Relaxed surfaces of MoSi2 (Fddd)

Miller indices refer to the conventional cell with roughly a = 8.0 Å, b = 4.6 Å, c = 8.7 Å. A slab's termination, or an adsorbate's site, needn't be the most stable one. Unless it was free, the lattice is the bulk crystal's, which may come from another functional.

A (001) slab (8 Mo and 16 Si atoms), relaxed in r2SCAN:
24
Lattice="4.5753 0 0 -2.2877 3.995 0 0 0 29.8648" pbc="T T F"
Si 1.203 0.64 7.249
Si 1.085 3.355 7.249
Mo -1.144 1.998 7.453
Mo 2.288 0 9.522
Si 0.025 1.274 9.463
Si 2.262 2.721 9.463
Si 3.436 0.699 11.656
Mo 1.144 1.998 11.667
Si -1.148 3.296 11.656
Mo 0 0 13.846
Si 2.287 1.303 13.841
Si 0 2.692 13.841
Si 1.144 0.694 16.024
Mo -1.144 1.998 16.019
Si 1.144 3.301 16.024
Mo 2.288 0 18.198
Si -0.005 1.299 18.209
Si 2.292 2.696 18.209
Mo 1.144 1.998 20.343
Si 3.406 0.724 20.402
Si -1.118 3.271 20.402
Mo 0 0 22.411
Si 2.228 1.357 22.616
Si 0.059 2.638 22.616

A (311) slab (10 Mo and 20 Si atoms), relaxed in r2SCAN:
30
Lattice="4.93 0 0 -1.7454 7.2745 0 0 0 24.0782" pbc="T T F"
Si 3.175 5.759 7.241
Si 1.159 0.979 7.28
Mo 2.156 3.318 7.464
Si 3.561 1.257 7.745
Si -0.321 3.796 7.751
Mo 0.716 6.134 7.918
Si 1.079 2.391 9.445
Mo -1.734 7.238 9.534
Si 2.151 4.822 9.557
Si -0.32 5.148 10.005
Si 2.47 0.355 10.056
Mo 3.572 2.736 10.104
Si 2.11 6.289 11.711
Si 0.005 1.493 11.839
Mo 1.079 3.887 11.772
Si 2.46 1.798 12.239
Mo -0.359 6.679 12.306
Si 3.539 4.277 12.367
Mo 3.823 0.555 13.975
Si -0.005 2.936 14.022
Si 1.04 5.418 14.073
Mo 2.454 3.327 14.545
Si 3.499 5.744 14.522
Si 1.386 0.9 14.633
Mo 0.003 4.432 16.16
Si 3.834 2.034 16.334
Si 1.041 6.77 16.327
Mo -1.436 7.247 16.614
Si 1.306 2.312 16.798
Si 2.474 4.807 16.837

A (101) slab (10 Mo and 20 Si atoms), relaxed in r2SCAN:
30
Lattice="4.5753 0 0 0 5.9188 0 0 0 28.3017" pbc="T T F"
Si 2.319 0.53 7.34
Si 1.112 3.489 7.34
Mo 3.419 2.638 8.328
Mo 0.012 5.597 8.328
Si 1.15 1.737 9.1
Si 2.281 4.696 9.1
Si 3.422 0.709 10.241
Si 0.009 3.669 10.241
Mo 2.283 2.726 11.218
Mo 1.148 5.685 11.218
Si 0.006 1.848 12.152
Si 3.426 4.808 12.152
Si 2.293 0.893 13.189
Si 1.139 3.852 13.189
Mo 0.003 0 14.151
Mo 3.428 2.959 14.151
Si 1.139 2.067 15.112
Si 2.293 5.026 15.112
Si 3.426 1.111 16.15
Si 0.006 4.07 16.15
Mo 1.148 0.233 17.084
Mo 2.283 3.193 17.084
Si 0.009 2.25 18.06
Si 3.422 5.209 18.06
Si 2.281 1.222 19.201
Si 1.15 4.182 19.201
Mo 0.012 0.321 19.974
Mo 3.419 3.281 19.974
Si 1.112 2.429 20.962
Si 2.319 5.389 20.962

A (111) slab (8 Mo and 16 Si atoms), relaxed in r2SCAN with the first 8 atoms held:
24
Lattice="4.6036 0 0 -1.1368 4.7971 0 0 0 28.1343" pbc="T T F"
Mo 1.137 3.154 12.12
Si 1.107 0.614 12.431
Si 3.409 2.602 13.335
Si 3.44 0.076 13.615
Si 1.138 2.063 14.519
Mo -0.028 4.32 14.831
Mo 3.41 1.511 15.734
Si 2.244 3.768 16.046
Si 2.208 0.566 7.293
Mo 1.254 2.879 7.736
Mo 4.596 0.023 8.563
Si 3.473 2.262 8.655
Si 1.101 4.297 9.737
Si 1.214 1.778 9.963
Si 3.481 3.715 10.852
Mo 3.452 1.182 11.234
Si 1.051 0.909 16.985
Si -0.008 3.186 17.25
Si 3.449 0.43 18.219
Mo 2.227 2.648 18.371
Mo -0.08 4.631 19.331
Si -0.098 2.132 19.903
Si 2.292 3.985 20.573
Si 2.356 1.61 20.857
